Relaxed structures from a DFT study of the CsCl-type NiAl(110) / 6.9 N atoms per nm² / CsCl-type NiAl(110) junction

They can include metastable forms and reference structures, such as a clean host or a free molecule. Learned potentials proposed many of the starting structures, and made any amorphous part.

One of the parted halves (Al25N2Ni24), relaxed in r2SCAN with the first 20 atoms held:
51
Lattice="7.0148 0 0 2.3382 8.267 0 0 0 34" pbc="T T F"
Ni 3.69 0.319 22.809
Al 6.029 1.146 22.809
Ni 1.352 1.972 22.809
Al 3.69 2.799 22.809
Ni 6.029 3.626 22.809
Al 1.352 4.453 22.809
Ni 3.69 5.279 22.809
Al 6.029 6.106 22.809
Ni 8.367 6.933 22.809
Al 3.69 7.759 22.809
Ni 0.183 0.319 24.834
Al 2.521 1.146 24.834
Ni 4.859 1.972 24.834
Al 7.198 2.799 24.834
Ni 2.521 3.626 24.834
Al 4.859 4.453 24.834
Ni 7.198 5.279 24.834
Al 2.521 6.106 24.834
Ni 4.859 6.933 24.834
Al 7.198 7.759 24.834
N 6.003 1.111 16.635
N 3.711 2.828 16.635
Al 2.752 1.22 16.708
Al 6.962 2.72 16.709
Al 4.742 4.421 16.693
Al 2.519 6.104 16.679
Al 7.31 7.785 16.693
Ni 0.608 0.179 16.755
Ni 2.091 3.762 16.756
Ni 7.086 5.25 16.849
Ni 4.967 6.956 16.849
Al 6.008 1.137 18.633
Al 3.707 2.804 18.633
Ni 1.35 1.97 18.748
Al 1.326 4.468 18.816
Ni 3.698 5.3 18.814
Al 6.027 6.104 18.824
Ni 8.356 6.907 18.815
Al 3.713 7.739 18.816
Ni 3.683 0.266 18.86
Ni 6.031 3.675 18.86
Ni 4.858 1.971 20.691
Ni 0.16 0.33 20.754
Al 2.51 1.158 20.789
Al 7.206 2.785 20.789
Ni 2.542 3.613 20.754
Al 4.848 4.455 20.813
Ni 7.189 5.259 20.828
Al 2.52 6.105 20.814
Ni 4.866 6.951 20.829
Al 7.208 7.755 20.812
